Relaxed structures: Hf2Pt3Ni3

One point defect at a time was put into Hf2Pt3Ni3: Ni vacancy; Pt-on-Hf antisite (site 2 of 2); Pt vacancy. The perfect cell has 48 atoms. Its lattice was held, and the atoms relaxed.

A neutral Ni vacancy in Hf2Pt3Ni3 (P63/mmc), 48-atom cell, relaxed in r2SCAN:
{"group": "Amm2", "cell": {"a": 8.839, "b": 16.552, "c": 9.556}, "sites": [["Hf", "2a", 0, 0, 0.6671], ["Hf", "2b", 0.5, 0, 0.0009], ["Hf", "4c", 0.2541, 0, 0.3337], ["Hf", "4d", 0, 0.1672, 0.1674], ["Hf", "4e", 0.5, 0.1643, 0.5034], ["Hf", "8f", 0.2499, 0.167, 0.8335], ["Ni", "2a", 0, 0, 0.1616], ["Ni", "4d", 0, 0.0792, 0.9207], ["Ni", "4d", 0, 0.0855, 0.4193], ["Ni", "4d", 0, 0.1673, 0.6603], ["Ni", "4d", 0, 0.2446, 0.4212], ["Ni", "4e", 0.5, 0.0801, 0.7485], ["Ni", "4e", 0.5, 0.0922, 0.2378], ["Ni", "4e", 0.5, 0.1686, 0.0051], ["Ni", "4e", 0.5, 0.2467, 0.2461], ["Pt", "4c", 0.2509, 0, 0.8322], ["Pt", "8f", 0.2494, 0.0833, 0.083], ["Pt", "8f", 0.2495, 0.0829, 0.5836], ["Pt", "8f", 0.2506, 0.2498, 0.5835], ["Pt", "8f", 0.2519, 0.1657, 0.3341]]}

A neutral Ni vacancy in Hf2Pt3Ni3 (P63/mmc), 48-atom cell, relaxed in PBEsol:
{"group": "Amm2", "cell": {"a": 8.802, "b": 16.469, "c": 9.508}, "sites": [["Hf", "2a", 0, 0, 0.3329], ["Hf", "2b", 0.5, 0, 0.9993], ["Hf", "4c", 0.2548, 0, 0.666], ["Hf", "4d", 0, 0.1672, 0.8328], ["Hf", "4e", 0.5, 0.164, 0.4972], ["Hf", "8f", 0.2499, 0.1669, 0.1664], ["Ni", "2a", 0, 0, 0.838], ["Ni", "4d", 0, 0.0792, 0.0791], ["Ni", "4d", 0, 0.0855, 0.5808], ["Ni", "4d", 0, 0.1673, 0.34], ["Ni", "4d", 0, 0.2447, 0.5788], ["Ni", "4e", 0.5, 0.0797, 0.252], ["Ni", "4e", 0.5, 0.0921, 0.7619], ["Ni", "4e", 0.5, 0.1685, 0.9948], ["Ni", "4e", 0.5, 0.2469, 0.7538], ["Pt", "4c", 0.2508, 0, 0.1676], ["Pt", "8f", 0.2492, 0.0829, 0.4163], ["Pt", "8f", 0.2494, 0.0833, 0.9168], ["Pt", "8f", 0.2508, 0.2497, 0.4165], ["Pt", "8f", 0.2516, 0.1659, 0.666]]}

A neutral Ni vacancy in Hf2Pt3Ni3 (P63/mmc), 48-atom cell, relaxed in r2SCAN+rVV10:
{"group": "Amm2", "cell": {"a": 8.808, "b": 16.493, "c": 9.522}, "sites": [["Hf", "2a", 0, 0, 0.333], ["Hf", "2b", 0.5, 0, 0.9991], ["Hf", "4c", 0.255, 0, 0.6661], ["Hf", "4d", 0, 0.1672, 0.8327], ["Hf", "4e", 0.5, 0.1641, 0.4969], ["Hf", "8f", 0.2499, 0.167, 0.1665], ["Ni", "2a", 0, 0, 0.8381], ["Ni", "4d", 0, 0.0793, 0.0793], ["Ni", "4d", 0, 0.0854, 0.5808], ["Ni", "4d", 0, 0.1673, 0.3397], ["Ni", "4d", 0, 0.2447, 0.5788], ["Ni", "4e", 0.5, 0.0799, 0.2516], ["Ni", "4e", 0.5, 0.0921, 0.762], ["Ni", "4e", 0.5, 0.1685, 0.995], ["Ni", "4e", 0.5, 0.2468, 0.7538], ["Pt", "4c", 0.2508, 0, 0.1677], ["Pt", "8f", 0.2494, 0.0833, 0.917], ["Pt", "8f", 0.2496, 0.0829, 0.4164], ["Pt", "8f", 0.2507, 0.2497, 0.4165], ["Pt", "8f", 0.2518, 0.1658, 0.666]]}

A neutral Pt-on-Hf antisite (site 2 of 2) in Hf2Pt3Ni3 (P63/mmc), 48-atom cell, relaxed in r2SCAN:
{"group": "P-62m", "cell": {"a": 9.556, "c": 8.839}, "sites": [["Hf", "2d", "1/3", "2/3", 0.5], ["Hf", "3f", 0, 0.3302, 0], ["Hf", "6i", 0, 0.6668, 0.2493], ["Ni", "3f", 0, 0.8418, 0], ["Ni", "3g", 0, 0.4914, 0.5], ["Ni", "6j", 0.1747, 0.6658, 0], ["Ni", "6k", 0.1557, 0.3301, 0.5], ["Pt", "1b", 0, 0, 0.5], ["Pt", "6i", 0, 0.1663, 0.2483], ["Pt", "12l", 0.1668, 0.5001, 0.2503]]}

A neutral Pt-on-Hf antisite (site 2 of 2) in Hf2Pt3Ni3 (P63/mmc), 48-atom cell, relaxed in PBEsol:
{"group": "P-62m", "cell": {"a": 9.508, "c": 8.802}, "sites": [["Hf", "2c", "1/3", "2/3", 0], ["Hf", "3g", 0, 0.3305, 0.5], ["Hf", "6i", 0, 0.6669, 0.2505], ["Ni", "3f", 0, 0.4913, 0], ["Ni", "3g", 0, 0.8419, 0.5], ["Ni", "6j", 0.1561, 0.33, 0], ["Ni", "6k", 0.1746, 0.6659, 0.5], ["Pt", "1a", 0, 0, 0], ["Pt", "6i", 0, 0.1663, 0.2512], ["Pt", "12l", 0.1668, 0.5001, 0.2497]]}

A neutral Pt-on-Hf antisite (site 2 of 2) in Hf2Pt3Ni3 (P63/mmc), 48-atom cell, relaxed in r2SCAN+rVV10:
{"group": "P-62m", "cell": {"a": 9.522, "c": 8.808}, "sites": [["Hf", "2c", "1/3", "2/3", 0], ["Hf", "3g", 0, 0.3303, 0.5], ["Hf", "6i", 0, 0.6668, 0.2506], ["Ni", "3f", 0, 0.4915, 0], ["Ni", "3g", 0, 0.8417, 0.5], ["Ni", "6j", 0.1558, 0.3301, 0], ["Ni", "6k", 0.1746, 0.6659, 0.5], ["Pt", "1a", 0, 0, 0], ["Pt", "6i", 0, 0.1663, 0.2515], ["Pt", "12l", 0.1668, 0.5001, 0.2497]]}

A neutral Pt vacancy in Hf2Pt3Ni3 (P63/mmc), 48-atom cell, relaxed in r2SCAN:
{"group": "C2/m", "cell": {"a": 9.556, "b": 16.552, "c": 8.839, "beta": 90.0}, "sites": [["Hf", "2b", 0, 0.5, 0], ["Hf", "2d", 0, 0.5, 0.5], ["Hf", "4g", 0, 0.1619, 0], ["Hf", "4h", 0, 0.1668, 0.5], ["Hf", "4i", 0.1543, 0, 0.7611], ["Hf", "8j", 0.1663, 0.3339, 0.7489], ["Ni", "4i", 0.1797, 0.5, 0.7499], ["Ni", "8j", 0.087, 0.0798, 0.2514], ["Ni", "8j", 0.0878, 0.2541, 0.2495], ["Ni", "8j", 0.0889, 0.413, 0.2473], ["Ni", "8j", 0.1726, 0.1656, 0.7523], ["Pt", "2c", 0, 0, 0.5], ["Pt", "4e", 0.25, 0.25, 0], ["Pt", "4f", 0.25, 0.25, 0.5], ["Pt", "4g", 0, 0.3314, 0], ["Pt", "4h", 0, 0.3338, 0.5], ["Pt", "8j", 0.247, 0.0824, 0.0028], ["Pt", "8j", 0.2498, 0.0826, 0.5056]]}

A neutral Pt vacancy in Hf2Pt3Ni3 (P63/mmc), 48-atom cell, relaxed in PBEsol:
{"group": "C2/m", "cell": {"a": 9.508, "b": 16.469, "c": 8.802, "beta": 90.0}, "sites": [["Hf", "2b", 0, 0.5, 0], ["Hf", "2d", 0, 0.5, 0.5], ["Hf", "4g", 0, 0.1617, 0], ["Hf", "4h", 0, 0.1668, 0.5], ["Hf", "4i", 0.1542, 0, 0.7613], ["Hf", "8j", 0.1663, 0.3339, 0.7489], ["Ni", "4i", 0.1791, 0.5, 0.7495], ["Ni", "8j", 0.0875, 0.0798, 0.2515], ["Ni", "8j", 0.0877, 0.254, 0.2495], ["Ni", "8j", 0.089, 0.413, 0.2474], ["Ni", "8j", 0.1727, 0.1657, 0.7523], ["Pt", "2c", 0, 0, 0.5], ["Pt", "4e", 0.25, 0.25, 0], ["Pt", "4f", 0.25, 0.25, 0.5], ["Pt", "4g", 0, 0.3314, 0], ["Pt", "4h", 0, 0.3337, 0.5], ["Pt", "8j", 0.2475, 0.0824, 0.0029], ["Pt", "8j", 0.2497, 0.0826, 0.5057]]}

A neutral Pt vacancy in Hf2Pt3Ni3 (P63/mmc), 48-atom cell, relaxed in r2SCAN+rVV10:
{"group": "C2/m", "cell": {"a": 9.522, "b": 16.493, "c": 8.808, "beta": 90.0}, "sites": [["Hf", "2b", 0, 0.5, 0], ["Hf", "2d", 0, 0.5, 0.5], ["Hf", "4g", 0, 0.1617, 0], ["Hf", "4h", 0, 0.1668, 0.5], ["Hf", "4i", 0.1539, 0, 0.7614], ["Hf", "8j", 0.1663, 0.3339, 0.7489], ["Ni", "4i", 0.1792, 0.5, 0.7497], ["Ni", "8j", 0.0872, 0.0797, 0.2513], ["Ni", "8j", 0.0877, 0.254, 0.2495], ["Ni", "8j", 0.0889, 0.4131, 0.2473], ["Ni", "8j", 0.1726, 0.1657, 0.7522], ["Pt", "2c", 0, 0, 0.5], ["Pt", "4e", 0.25, 0.25, 0], ["Pt", "4f", 0.25, 0.25, 0.5], ["Pt", "4g", 0, 0.3314, 0], ["Pt", "4h", 0, 0.3338, 0.5], ["Pt", "8j", 0.2471, 0.0824, 0.0028], ["Pt", "8j", 0.2498, 0.0826, 0.5057]]}
